Relaxed point defects in MgAu2F8 (P21/c)

Each is one defect in a periodic cell, named by the atoms that it adds and removes. Nearby atoms may have rearranged, and its site needn't be the most stable one. Unless it was free, the lattice is the bulk crystal's, which may come from another functional.

F in place of one Au atom (Au15F65Mg8, charge -2), loosely relaxed in r2SCAN:
88
Lattice="0 -11.0859 0 -1.9104 -5.543 -10.0783 10.9882 -5.543 0.0047" pbc="T T T"
Mg 3.56 -16.612 -10.066
Mg 3.629 -11.18 -10.052
Mg 8.993 -11.183 -10.057
F 5.25 -17.682 -9.892
F 7.96 -12.95 -9.9
F -0.222 -12.166 -9.861
F 5.322 -12.164 -9.911
F -0.22 -6.595 -9.872
F 7.987 -18.227 -9.67
F 2.491 -18.188 -9.6
F 2.519 -12.785 -9.612
Au 6.442 -18.255 -8.451
Au 6.555 -12.768 -8.517
Au 0.946 -12.756 -8.404
F 8.282 -10.925 -8.395
Au 0.916 -7.167 -8.404
F 8.815 -16.117 -8.164
F 3.252 -16.049 -8.155
F 3.34 -10.645 -8.128
F 5.884 -15.545 -7.919
F 5.9 -9.943 -7.886
F 0.47 -10.03 -7.824
F 0.002 -15.545 -7.631
F -0.602 -7.336 -7.279
F 4.918 -7.191 -7.289
F -0.543 -12.679 -7.226
F 5.111 -12.698 -7.241
F 7.657 -13.459 -7.056
F 7.568 -18.798 -6.974
F 2.069 -13.343 -6.926
F 2.042 -7.78 -6.932
Au 4.409 -15.448 -6.701
Au -1.068 -9.961 -6.68
Au 4.434 -9.938 -6.673
F -1.202 -4.456 -6.611
F 8.358 -15.434 -5.485
F 2.911 -15.403 -5.439
F 8.352 -10.045 -5.375
F 2.89 -9.913 -5.433
F 5.616 -14.854 -5.3
F 5.591 -9.266 -5.261
F 0.095 -9.339 -5.244
Mg 7.321 -13.766 -5.125
Mg 7.469 -8.422 -5.094
Mg 1.741 -13.836 -4.972
Mg 1.795 -8.316 -5.026
F 9.027 -18.251 -4.909
F 9.039 -12.806 -4.898
F 3.521 -7.293 -4.853
F 3.511 -12.811 -4.827
F 0.156 -3.604 -4.706
F 6.199 -12.203 -4.643
F 0.83 -12.088 -4.571
F 6.268 -6.783 -4.609
F 0.779 -6.697 -4.604
Au 10.16 -12.097 -3.477
Au 10.201 -17.741 -3.446
Au 4.678 -12.193 -3.4
Au 4.714 -6.739 -3.414
F 6.971 -14.287 -3.235
F 1.501 -8.856 -3.114
F 7.03 -8.797 -3.113
F 9.602 -14.859 -2.909
F 1.686 -3.173 -2.946
F 4.123 -9.397 -2.751
F 4.287 -14.908 -2.652
F 9.65 -9.318 -2.726
F 8.612 -12.045 -2.347
F 8.641 -6.633 -2.329
F 3.195 -12.131 -2.192
F 3.191 -6.662 -2.247
F 0.258 -5.971 -1.954
F 0.286 -11.624 -1.922
F 5.781 -11.587 -1.911
F 5.813 -6.187 -1.907
Au 8.07 -14.975 -1.763
Au 2.578 -9.473 -1.613
Au 8.111 -9.419 -1.613
Au 2.74 -3.895 -1.513
F 6.52 -4.004 -0.536
F 1.014 -9.539 -0.441
F 6.512 -9.48 -0.434
F 9.202 -15.627 -0.347
F 1.144 -3.965 -0.347
F 3.72 -10.074 -0.152
F 9.258 -10.108 -0.181
F 3.85 -4.641 -0.081
Mg 0.005 -5.541 -0.016

F in place of one Au atom (Au15F65Mg8, charge -1, atomic moments summing to 0.9 μB), loosely relaxed in r2SCAN:
88
Lattice="0 -11.0859 0 -1.9104 -5.543 -10.0783 10.9882 -5.543 0.0047" pbc="T T T"
Mg 3.605 -11.139 -10.069
Mg 9.037 -11.135 -10.002
F 5.26 -17.641 -9.884
F -0.219 -12.127 -9.864
F 5.333 -12.096 -9.851
F 7.97 -12.852 -9.815
F -0.211 -6.582 -9.835
F 7.983 -18.209 -9.663
F 2.505 -18.181 -9.596
F 2.512 -12.741 -9.626
Au 6.551 -12.71 -8.456
Au 6.443 -18.211 -8.44
Au 0.945 -12.731 -8.416
Au 0.946 -7.164 -8.385
F 8.806 -16.076 -8.175
F 3.271 -16.011 -8.171
F 8.408 -10.955 -8.201
F 3.313 -10.584 -8.16
F 5.896 -15.451 -7.93
F 5.896 -9.908 -7.918
F 0.461 -10.01 -7.849
F -0.017 -15.504 -7.726
F 4.926 -18.233 -7.271
F -0.543 -12.685 -7.233
F 5.103 -12.655 -7.197
F -0.561 -7.324 -7.241
F 7.573 -18.773 -6.971
F 2.067 -13.352 -6.951
F 7.651 -13.415 -7.012
F 2.077 -7.79 -6.926
Au 4.421 -15.434 -6.708
Au -1.063 -9.959 -6.687
Au 4.428 -9.919 -6.701
F -1.228 -4.407 -6.676
F 2.912 -15.444 -5.46
F 8.37 -15.45 -5.48
F 8.377 -9.988 -5.464
F 2.898 -9.93 -5.456
F 5.62 -14.867 -5.286
F 5.601 -9.293 -5.284
F 0.109 -9.381 -5.241
Mg 7.32 -13.811 -5.078
Mg 7.423 -8.375 -5.101
Mg 1.738 -13.879 -5.037
Mg 1.802 -8.339 -5.024
F 0.141 -3.805 -4.989
F 9.032 -18.288 -4.861
F 9.029 -12.834 -4.864
F 3.498 -12.846 -4.829
F 3.526 -7.315 -4.835
F 0.784 -12.198 -4.551
F 6.207 -12.244 -4.602
F 6.259 -6.775 -4.597
F 0.769 -6.735 -4.58
Au 10.18 -17.746 -3.392
Au 4.657 -12.228 -3.394
Au 10.163 -12.163 -3.438
Au 4.706 -6.74 -3.398
F 7.006 -14.363 -3.176
F 1.501 -8.887 -3.117
F 7.038 -8.833 -3.146
F 1.591 -3.231 -3.054
F 4.208 -14.961 -2.755
F 9.635 -14.909 -2.845
F 4.123 -9.419 -2.763
F 9.66 -9.354 -2.766
F 8.617 -12.096 -2.306
F 8.627 -6.617 -2.271
F 3.154 -12.169 -2.209
F 3.181 -6.665 -2.236
F 0.273 -11.634 -1.875
F 5.757 -11.604 -1.91
F 5.808 -6.164 -1.897
F 0.266 -6.012 -1.936
Au 8.108 -14.989 -1.696
Au 2.588 -9.476 -1.615
Au 8.12 -9.433 -1.646
Au 2.676 -3.917 -1.606
F 6.533 -9.467 -0.472
F 6.541 -3.977 -0.504
F 1.029 -9.518 -0.424
F 1.109 -3.945 -0.416
F 9.255 -15.606 -0.261
F 3.735 -10.056 -0.153
F 9.265 -10.068 -0.197
F 3.81 -4.586 -0.172
Mg 5.475 -11.055 0.002
Mg -0.001 -5.531 -0.012

Mg in place of one F atom (Au16F63Mg9, charge +1), loosely relaxed in r2SCAN:
88
Lattice="0 -11.0859 0 -1.9104 -5.543 -10.0783 10.9882 -5.543 0.0047" pbc="T T T"
Mg 3.544 -11.202 -10.06
F 5.23 -17.7 -9.993
F -0.218 -6.655 -9.96
F 5.346 -12.164 -9.879
F 2.489 -12.708 -9.763
F 2.501 -18.208 -9.682
F -0.527 -12.206 -9.689
F 8.018 -12.739 -9.625
F 8.064 -18.177 -9.356
Au 6.264 -18.335 -8.505
Au 0.945 -7.217 -8.494
Au 6.463 -12.779 -8.416
Au 0.734 -12.853 -8.278
F 8.935 -10.552 -8.185
F 3.348 -16.11 -8.137
F 3.311 -10.632 -8.124
F 8.934 -16.338 -7.896
F 5.997 -15.683 -7.818
F 5.953 -10.062 -7.796
F 0.595 -15.771 -7.735
F 0.523 -9.932 -7.703
Mg 9.27 -18.245 -7.511
F 4.655 -7.398 -7.52
F 4.95 -12.843 -7.251
F -0.593 -7.299 -7.342
F 7.45 -18.9 -6.984
F 2.061 -7.738 -6.983
F 7.558 -13.414 -6.922
F 1.932 -13.464 -6.836
Au 4.474 -15.542 -6.655
Au 4.406 -10.006 -6.659
Au -0.958 -4.496 -6.658
Au -0.971 -9.853 -6.525
F 2.853 -9.873 -5.459
F 8.422 -9.85 -5.521
F 2.957 -15.496 -5.414
F 9.148 -18.29 -5.323
F 8.454 -15.42 -5.329
F 5.652 -14.968 -5.212
F 5.567 -9.37 -5.217
F 0.123 -3.856 -5.176
F 0.14 -9.151 -5.126
Mg 1.901 -13.896 -4.974
Mg 7.284 -13.839 -4.979
Mg 7.24 -8.405 -4.955
Mg 1.901 -8.184 -5.042
F 3.594 -7.185 -4.905
F 3.559 -12.8 -4.841
F 8.984 -12.767 -4.819
F 0.812 -12.236 -4.685
F 0.712 -6.614 -4.716
F 6.251 -12.22 -4.568
F 6.304 -6.736 -4.646
Au 10.147 -17.752 -3.648
Au 10.217 -12.196 -3.425
Au 4.673 -12.134 -3.395
Au 4.735 -6.581 -3.439
F 7.023 -14.349 -3.062
F 6.995 -8.899 -3.072
F 1.595 -8.638 -3.113
F 1.541 -3.258 -3.079
F 9.643 -14.938 -2.778
F 4.182 -14.805 -2.767
F 9.619 -9.363 -2.785
F 4.2 -9.198 -2.711
F 8.497 -6.644 -2.688
F 3.126 -12.04 -2.275
F 3.189 -6.433 -2.33
F 8.805 -12.175 -2.124
F 0.102 -11.739 -2.024
F 0.401 -6.043 -2.002
F 5.841 -5.99 -1.962
F 5.755 -11.467 -1.92
Au 8.124 -15.038 -1.612
Au 8.123 -9.44 -1.587
Au 2.639 -9.335 -1.618
Au 2.678 -3.829 -1.594
F 1.022 -9.533 -0.506
F 6.598 -4.023 -0.381
F 1.118 -3.927 -0.379
F 6.611 -9.478 -0.348
F 9.297 -15.667 -0.185
F 3.714 -10.049 -0.166
Mg -0.011 -5.482 -0.19
F 3.835 -4.418 -0.158
F 9.305 -10.043 -0.144
Mg 0.005 -0.082 -0.075
Mg 5.421 -11.016 -0.001

Mg in place of one F atom (Au16F63Mg9, charge +3), loosely relaxed in r2SCAN:
88
Lattice="0 -11.0859 0 -1.9104 -5.543 -10.0783 10.9882 -5.543 0.0047" pbc="T T T"
Mg 3.632 -10.856 -10.046
F -0.366 -12.753 -9.892
F -0.238 -6.713 -9.904
F 5.14 -12.152 -9.776
F 8.012 -18.412 -9.675
F 7.874 -12.755 -9.653
F 2.505 -18.195 -9.643
F 1.973 -11.837 -9.34
Au 6.347 -18.473 -8.64
Au 0.996 -13.276 -8.598
Au 6.358 -12.793 -8.4
Au 0.961 -7.166 -8.443
F 8.755 -10.601 -8.226
F 3.436 -16.105 -8.127
F 0.246 -15.089 -8.132
F 3.464 -10.326 -8.147
F 8.915 -16.58 -7.742
F 0.589 -10.205 -7.734
F 6.105 -10.036 -7.682
F 4.783 -7.354 -7.545
F 6.254 -16.023 -7.44
F -0.561 -7.194 -7.283
F 4.888 -12.914 -7.188
F 2.204 -13.597 -7.127
F 7.494 -13.481 -6.963
F 2.123 -7.611 -6.955
F 7.378 -18.801 -6.926
Au -1.16 -4.334 -6.803
Au 4.522 -15.628 -6.588
Au -0.882 -9.967 -6.576
Au 4.527 -9.918 -6.595
Mg 7.471 -16.952 -6.16
F 2.9 -15.445 -5.541
F 8.408 -10.074 -5.493
F 2.933 -9.801 -5.464
F 8.44 -15.414 -5.414
F 0.006 -3.608 -5.435
F 0.218 -9.087 -5.283
F 8.858 -18.222 -5.054
F 5.749 -15.128 -5.144
F 5.626 -9.421 -5.06
Mg 1.853 -13.843 -5.029
Mg 7.32 -13.661 -4.977
Mg 1.962 -8.141 -5.042
F 3.47 -12.737 -4.89
F 9.057 -12.75 -4.904
F 3.691 -7.139 -4.877
F 0.674 -12.262 -4.769
Mg 7.329 -8.595 -4.805
F 6.397 -6.723 -4.669
F 0.822 -6.57 -4.674
F 6.176 -12.148 -4.64
Au 10.12 -17.803 -3.535
Au 10.263 -12.21 -3.464
Au 4.612 -12.107 -3.437
Au 4.804 -6.563 -3.388
F 1.61 -8.763 -3.168
F 1.416 -3.441 -3.203
F 7.076 -14.308 -3.142
F 9.679 -15.04 -2.953
F 4.046 -14.749 -2.999
F 7.068 -8.885 -2.907
F 9.649 -9.416 -2.794
F 4.246 -9.157 -2.744
F 8.6 -6.672 -2.385
F 8.77 -12.22 -2.267
F 3.084 -12.083 -2.29
F 3.295 -6.499 -2.241
F 0.261 -11.885 -2.026
F 5.72 -11.468 -1.969
F 0.426 -6.151 -1.994
F 5.855 -5.949 -1.875
Au 8.217 -14.994 -1.716
Au 2.677 -9.43 -1.691
Au 2.632 -3.861 -1.725
Au 8.249 -9.53 -1.491
F 1.072 -9.71 -0.596
F 1.221 -4.193 -0.371
F 6.752 -3.852 -0.412
F 9.345 -15.689 -0.302
F 3.965 -4.158 -0.347
F 3.826 -9.998 -0.196
F 6.785 -9.604 -0.181
F 9.461 -10.205 -0.108
Mg 0.102 -5.795 -0.101
Mg 10.958 -5.724 -0.114
F 7.197 -12.296 -0.04
Mg 5.51 -11.111 -0.026

Mg in place of one F atom (Au16F63Mg9, charge -1), loosely relaxed in r2SCAN:
88
Lattice="0 -11.0859 0 -1.9104 -5.543 -10.0783 10.9882 -5.543 0.0047" pbc="T T T"
Mg 9.009 -16.751 -10.05
F 5.177 -17.839 -9.997
Mg 3.577 -16.679 -10.038
Mg 3.532 -11.167 -10.031
F -0.186 -6.581 -9.874
F 7.91 -18.405 -9.807
F 5.265 -12.203 -9.843
F -0.334 -12.18 -9.689
F 2.527 -18.291 -9.595
F 2.414 -12.698 -9.533
F 7.989 -12.738 -9.538
Au 6.377 -18.416 -8.526
Au 6.418 -12.783 -8.378
Au 0.979 -7.083 -8.392
Au 0.906 -12.558 -8.183
F 3.327 -10.53 -8.154
F 8.849 -10.486 -8.163
F 8.638 -16.544 -8.142
F 3.34 -16.161 -8.12
F 0.6 -9.735 -8.115
F 0.485 -15.386 -7.849
F 6.01 -15.732 -7.717
F 5.987 -10.093 -7.729
F 4.881 -7.339 -7.276
F 4.887 -12.854 -7.231
F -0.536 -6.941 -7.21
F 7.54 -13.379 -6.903
Au -0.951 -9.452 -6.858
F 2.062 -7.624 -6.86
F 7.54 -18.806 -6.824
F 2.135 -13.098 -6.732
Au -1.031 -4.311 -6.686
Au 4.442 -15.583 -6.621
F -0.48 -12.442 -6.648
Au 4.408 -9.995 -6.634
Mg 8.673 -17.25 -6.382
F 2.844 -15.471 -5.486
F 8.287 -15.52 -5.545
F 2.83 -9.877 -5.485
F 8.403 -9.852 -5.448
F 0.111 -3.632 -5.252
F 5.616 -15.008 -5.175
F 5.542 -9.492 -5.122
Mg 7.308 -13.93 -4.987
F 0.123 -9.2 -5
Mg 1.765 -8.281 -4.967
Mg 1.935 -13.799 -4.903
F 8.993 -12.85 -4.852
Mg 7.159 -8.444 -4.895
F 3.784 -13.062 -4.763
F 3.422 -7.232 -4.76
F 8.501 -18.097 -4.614
F 6.337 -12.267 -4.557
F 6.048 -6.805 -4.629
F 0.737 -6.616 -4.536
F 1.494 -12.036 -4.236
Au -0.519 -12.102 -3.997
Au 10.13 -12.233 -3.392
Au 4.798 -12.262 -3.328
Au 4.597 -6.707 -3.313
F 6.993 -14.465 -3.094
F 1.455 -3.436 -3.101
F 1.553 -8.782 -3.021
F 6.934 -8.753 -2.963
F 9.597 -14.973 -2.806
F 9.539 -9.291 -2.801
F 4.09 -3.927 -2.79
F 4.161 -9.396 -2.737
F 8.573 -12.203 -2.272
F 3.308 -12.268 -2.127
F 3.138 -6.642 -2.076
F 5.833 -11.452 -1.899
F 5.785 -6.17 -1.859
F 0.226 -6.088 -1.899
F -0.127 -11.801 -1.809
Au 8.111 -15.073 -1.609
Au 2.634 -9.478 -1.573
Au 8.098 -9.43 -1.555
Au 2.577 -3.979 -1.608
F 1.057 -9.532 -0.405
F 6.561 -4.052 -0.388
F 1.013 -4.042 -0.411
F 6.611 -9.525 -0.268
F 9.275 -10.098 -0.169
F 3.807 -4.542 -0.211
F 9.237 -15.675 -0.141
F 3.792 -10.14 -0.141
Mg 10.969 -5.614 -0.047

Mg in place of one F atom (Au16F63Mg9, charge +2, atomic moments summing to 0.9 μB), loosely relaxed in r2SCAN:
88
Lattice="0 -11.0859 0 -1.9104 -5.543 -10.0783 10.9882 -5.543 0.0047" pbc="T T T"
Mg 3.574 -16.633 -10.073
F 2.652 -12.864 -9.883
F -0.195 -12.175 -9.898
F 5.364 -12.174 -9.925
F -0.202 -6.616 -9.938
F 8.03 -18.316 -9.69
F 2.509 -18.223 -9.648
F 8.037 -12.697 -9.625
Au 6.365 -18.48 -8.65
Au 6.464 -12.812 -8.457
Au 1.121 -12.596 -8.468
Au 0.927 -7.258 -8.494
F 3.358 -10.676 -8.201
F 8.933 -10.527 -8.241
F 3.437 -16.184 -8.096
F 0.531 -15.256 -7.972
F 5.989 -10.129 -7.813
F 8.787 -16.553 -7.652
F 4.792 -7.472 -7.572
F 0.511 -10.787 -7.477
F 6.19 -16.044 -7.375
F -0.616 -7.442 -7.38
F 4.924 -12.984 -7.334
F 7.397 -18.836 -6.952
F 2.023 -7.916 -7.031
F 7.498 -13.493 -6.942
F 2.181 -13.108 -6.89
Au -0.956 -4.327 -6.793
Au 4.428 -10.054 -6.699
Au 4.461 -15.586 -6.561
Au -0.954 -10.029 -6.406
Mg 7.471 -16.964 -6.171
F 2.818 -15.339 -5.575
F 8.489 -9.994 -5.559
F 2.881 -9.909 -5.501
F 8.244 -15.4 -5.283
F 0.123 -3.633 -5.338
F 5.55 -9.396 -5.232
F 5.608 -14.989 -5.099
F 0.221 -9.216 -5.089
F 8.819 -18.21 -5.007
Mg 1.841 -13.706 -5.016
Mg 1.916 -8.226 -5.048
F 3.602 -7.162 -4.984
Mg 7.275 -13.67 -4.948
F 9.041 -12.783 -4.918
Mg 7.296 -8.64 -4.926
F 3.539 -12.734 -4.795
F 6.337 -6.761 -4.778
F 0.618 -12.167 -4.728
F 0.788 -6.614 -4.747
F 6.206 -12.099 -4.612
Au 10.07 -17.719 -3.5
Au 10.244 -12.168 -3.51
Au 4.747 -6.591 -3.512
Au 4.674 -12.088 -3.363
F 6.999 -14.239 -3.067
F 1.667 -8.627 -3.104
F 1.538 -3.2 -3.11
F 7.03 -8.876 -3.009
F 9.627 -14.886 -2.842
F 4.136 -14.842 -2.821
F 9.61 -9.334 -2.834
F 4.271 -9.177 -2.727
F 3.238 -6.464 -2.378
F 8.759 -12.126 -2.301
F 8.558 -6.61 -2.34
F 3.175 -12.078 -2.184
F 0.39 -6.014 -2.059
F 0.22 -11.7 -2.022
F 5.867 -6.004 -2.043
F 5.799 -11.431 -1.923
Au 8.129 -14.964 -1.65
Au 8.193 -9.475 -1.551
Au 2.711 -9.348 -1.631
Au 2.641 -3.877 -1.636
F 1.093 -9.52 -0.532
F 1.117 -4.015 -0.38
F 6.602 -3.991 -0.418
F 9.3 -15.644 -0.252
F 3.812 -10.053 -0.183
F 6.754 -9.587 -0.219
Mg 0.057 -5.666 -0.155
F 3.804 -4.572 -0.228
Mg 0.023 -11.115 -0.088
F 9.398 -10.107 -0.142
Mg 5.535 -5.635 -0.073
F 7.189 -12.322 -0.036

Au in place of one F atom (Au17F63Mg8, charge +2), loosely relaxed in r2SCAN:
88
Lattice="0 -11.0859 0 -1.9104 -5.543 -10.0783 10.9882 -5.543 0.0047" pbc="T T T"
F 5.308 -17.703 -9.881
F -0.26 -12.109 -9.863
F 5.289 -12.115 -9.856
F -0.208 -6.556 -9.858
F 2.484 -12.687 -9.668
F 2.494 -18.224 -9.632
F 8.083 -18.191 -9.552
F 8.027 -12.659 -9.578
Au 6.459 -18.275 -8.44
Au 0.923 -12.665 -8.436
Au 6.443 -12.728 -8.415
Au 0.954 -7.186 -8.435
F 3.325 -16.112 -8.17
F 8.854 -16.051 -8.208
F 3.262 -10.557 -8.204
F 8.823 -10.461 -8.168
F 5.984 -15.6 -7.858
F 0.479 -15.51 -7.873
F 0.489 -9.945 -7.91
F 5.917 -10.007 -7.831
F 4.916 -12.806 -7.266
F -0.581 -7.277 -7.27
F 4.934 -7.288 -7.301
F 2.07 -7.8 -6.968
F 7.61 -18.831 -6.919
F 7.563 -13.348 -6.943
F 1.983 -13.234 -6.907
Au 4.46 -15.523 -6.704
Au -0.984 -12.656 -6.703
Au 4.365 -9.993 -6.707
Au -1.026 -9.87 -6.747
Au -1.032 -4.389 -6.711
F 2.895 -15.454 -5.514
F 8.425 -15.477 -5.537
F 2.797 -9.954 -5.524
F 8.409 -9.875 -5.507
F 5.618 -14.928 -5.26
F 0.111 -9.372 -5.273
F 0.136 -3.806 -5.267
F 5.51 -9.44 -5.233
Mg 1.925 -13.855 -4.997
Mg 7.276 -13.858 -5.03
Mg 7.136 -8.416 -5.003
Mg 1.843 -8.294 -5.033
F 3.512 -7.26 -4.851
F 8.998 -12.863 -4.84
F 3.52 -12.742 -4.837
F 8.866 -18.347 -4.742
F 0.541 -12.314 -4.75
F 0.697 -6.723 -4.679
F 6.252 -12.238 -4.577
F 6.206 -6.746 -4.608
Au 10.174 -12.252 -3.415
Au 4.696 -12.193 -3.379
Au 4.656 -6.667 -3.394
Au 10.136 -17.794 -3.308
F 7.017 -14.442 -3.145
F 1.515 -8.851 -3.147
F 6.968 -8.873 -3.105
F 1.505 -3.217 -3.136
F 4.124 -14.914 -2.864
F 9.64 -15.02 -2.832
F 4.141 -9.392 -2.834
F 9.605 -9.395 -2.837
F 8.701 -12.209 -2.197
F 3.168 -12.148 -2.227
F 3.138 -6.598 -2.236
F 8.729 -6.664 -2.037
F 0.327 -6.064 -1.982
F 0.352 -11.677 -1.927
F 5.813 -11.628 -1.894
F 5.785 -6.087 -1.92
Au 8.126 -15.011 -1.653
Au 2.633 -9.446 -1.662
Au 2.63 -3.869 -1.673
Au 8.103 -9.468 -1.641
F 1.083 -3.907 -0.456
F 1.08 -9.485 -0.449
F 6.582 -9.499 -0.411
F 6.579 -3.926 -0.448
F 9.297 -15.578 -0.2
F 3.79 -10.041 -0.213
F 9.283 -10.045 -0.208
F 3.782 -4.506 -0.244
Mg -0.017 -5.501 -0.13
Mg -0.006 -11.079 -0.031
Mg 5.493 -11.089 0
Mg 5.502 -5.53 -0.026

Au in place of one F atom (Au17F63Mg8, charge +1, atomic moments summing to 0.9 μB), loosely relaxed in r2SCAN:
88
Lattice="0 -11.0859 0 -1.9104 -5.543 -10.0783 10.9882 -5.543 0.0047" pbc="T T T"
F 5.296 -17.688 -9.88
F -0.265 -12.094 -9.869
F 5.314 -12.107 -9.874
F -0.202 -6.564 -9.869
F 2.549 -12.699 -9.724
F 2.507 -18.23 -9.638
F 8.049 -18.181 -9.561
F 8.031 -12.674 -9.596
Au 0.94 -12.699 -8.45
Au 6.44 -18.268 -8.432
Au 6.452 -12.724 -8.425
Au 0.963 -7.174 -8.436
F 3.325 -16.117 -8.167
F 8.821 -15.977 -8.221
F 3.276 -10.544 -8.206
F 8.823 -10.512 -8.159
F 5.97 -15.583 -7.858
F 0.464 -9.881 -7.91
F 0.485 -15.592 -7.842
F 5.922 -10.004 -7.835
F 4.924 -12.793 -7.275
F 4.914 -7.279 -7.289
F -0.565 -7.227 -7.264
F 2.076 -7.776 -6.957
F 7.562 -18.847 -6.909
F 2.012 -13.3 -6.914
F 7.56 -13.335 -6.939
Au -0.987 -12.683 -6.8
Au 4.45 -15.516 -6.698
Au 4.373 -9.985 -6.706
Au -1.046 -9.841 -6.742
Au -1.029 -4.453 -6.684
F 2.899 -15.473 -5.49
F 8.402 -15.46 -5.523
F 2.81 -9.944 -5.517
F 8.395 -9.9 -5.491
F 5.611 -14.92 -5.255
F 0.103 -9.342 -5.266
F 5.522 -9.435 -5.231
F 0.139 -3.868 -5.236
Mg 1.888 -13.869 -5.024
Mg 7.28 -13.862 -5.031
Mg 7.164 -8.413 -5.008
Mg 1.825 -8.297 -5.036
F 8.896 -18.365 -4.763
F 8.994 -12.855 -4.83
F 3.515 -12.771 -4.835
F 3.507 -7.274 -4.847
F 0.597 -12.316 -4.693
F 6.241 -12.249 -4.583
F 0.704 -6.714 -4.649
F 6.211 -6.75 -4.618
Au 4.685 -12.2 -3.384
Au 10.168 -12.24 -3.404
Au 4.662 -6.661 -3.405
Au 10.146 -17.799 -3.326
F 7.02 -14.433 -3.138
F 6.967 -8.871 -3.108
F 1.519 -8.833 -3.136
F 1.513 -3.232 -3.138
F 4.135 -14.911 -2.857
F 9.646 -15.001 -2.822
F 4.142 -9.379 -2.818
F 9.604 -9.399 -2.838
F 3.142 -6.582 -2.25
F 8.683 -12.199 -2.198
F 3.162 -12.145 -2.227
F 8.708 -6.662 -2.081
F 5.799 -6.053 -1.951
F 0.308 -6.048 -1.966
F 0.336 -11.671 -1.919
F 5.801 -11.622 -1.9
Au 2.635 -3.87 -1.671
Au 8.13 -15.013 -1.648
Au 8.103 -9.467 -1.644
Au 2.631 -9.435 -1.649
F 1.081 -3.897 -0.467
F 1.074 -9.487 -0.445
F 6.579 -9.498 -0.416
F 6.581 -3.944 -0.445
F 9.301 -15.583 -0.197
F 3.784 -10.053 -0.209
F 9.282 -10.047 -0.215
F 3.793 -4.496 -0.245
Mg 0.001 -5.498 -0.088
Mg 0.004 -11.086 -0.015
Mg 5.485 -11.085 -0.001
Mg 5.493 -5.561 -0.032

Au in place of one F atom (Au17F63Mg8, charge -1, atomic moments summing to 1 μB), loosely relaxed in r2SCAN:
88
Lattice="0 -11.0859 0 -1.9104 -5.543 -10.0783 10.9882 -5.543 0.0047" pbc="T T T"
Mg -1.904 -11.096 -10.062
Mg 3.581 -11.131 -10.034
F -0.148 -6.698 -9.974
F 5.262 -17.64 -9.913
F -0.234 -12.181 -9.857
F 5.305 -12.16 -9.916
F 8.068 -12.847 -9.737
F 2.549 -18.224 -9.602
F 7.963 -18.221 -9.61
F 2.508 -12.761 -9.629
Au 6.507 -12.762 -8.476
Au 6.382 -18.205 -8.426
Au 0.948 -12.785 -8.421
Au 0.957 -7.2 -8.444
F 3.307 -16.053 -8.181
F 8.788 -16.12 -8.156
Au 8.165 -10.095 -8.242
F 3.22 -10.623 -8.139
F 5.938 -15.494 -7.919
F 5.833 -9.943 -7.926
F 0.331 -15.623 -7.765
F 0.437 -10.041 -7.838
F -0.615 -7.301 -7.36
F -0.575 -12.797 -7.267
F 4.998 -12.715 -7.276
F 4.839 -7.163 -7.293
F 2.083 -13.395 -6.958
F 7.622 -13.362 -6.968
F 7.449 -18.777 -6.892
F 2.027 -7.751 -6.915
Au 4.445 -15.456 -6.711
Au -1.087 -9.963 -6.677
Au 4.334 -9.936 -6.659
Au -1.124 -4.414 -6.474
F 8.343 -15.441 -5.47
F 2.953 -15.462 -5.441
F 2.801 -9.917 -5.38
F 5.614 -14.86 -5.277
F 8.337 -9.836 -5.192
F 0.069 -9.342 -5.236
F 5.553 -9.274 -5.234
Mg 1.827 -13.892 -5.013
Mg 7.297 -13.812 -5.046
Mg 1.76 -8.307 -5.01
Mg 7.227 -8.259 -4.967
F 0.292 -3.915 -4.987
F 8.917 -18.265 -4.916
F 3.519 -12.805 -4.834
F 8.985 -12.771 -4.844
F 0.715 -12.251 -4.806
F 3.44 -7.233 -4.818
F 6.21 -12.188 -4.674
F 0.698 -6.721 -4.58
F 6.154 -6.648 -4.578
Au 10.193 -17.747 -3.553
Au 4.698 -12.167 -3.418
Au 10.129 -12.183 -3.384
Au 4.602 -6.641 -3.372
F 6.943 -14.268 -3.172
F 1.486 -8.83 -3.101
F 7.001 -8.689 -3.027
F 1.617 -3.105 -3.027
F 9.626 -14.931 -2.864
F 4.152 -9.303 -2.776
F 4.207 -14.868 -2.721
F 9.663 -9.293 -2.726
F 8.758 -6.586 -2.281
F 3.223 -12.109 -2.201
F 8.605 -12.088 -2.232
F 0.445 -11.674 -2.151
F 3.086 -6.605 -2.202
F 5.8 -11.514 -1.948
F 0.252 -6.057 -1.895
F 5.732 -6.087 -1.888
Au 8.066 -15.006 -1.682
Au 2.611 -9.448 -1.637
Au 8.125 -9.386 -1.596
Au 2.666 -3.866 -1.58
F 1.038 -9.627 -0.461
F 6.556 -9.455 -0.41
F 1.079 -3.952 -0.403
F 6.507 -3.982 -0.412
F 9.318 -15.795 -0.259
Mg 0.074 -0.259 -0.293
F 3.766 -10.063 -0.189
F 9.278 -10.076 -0.186
F 3.768 -4.601 -0.151
Mg 5.475 -11.059 -0.012
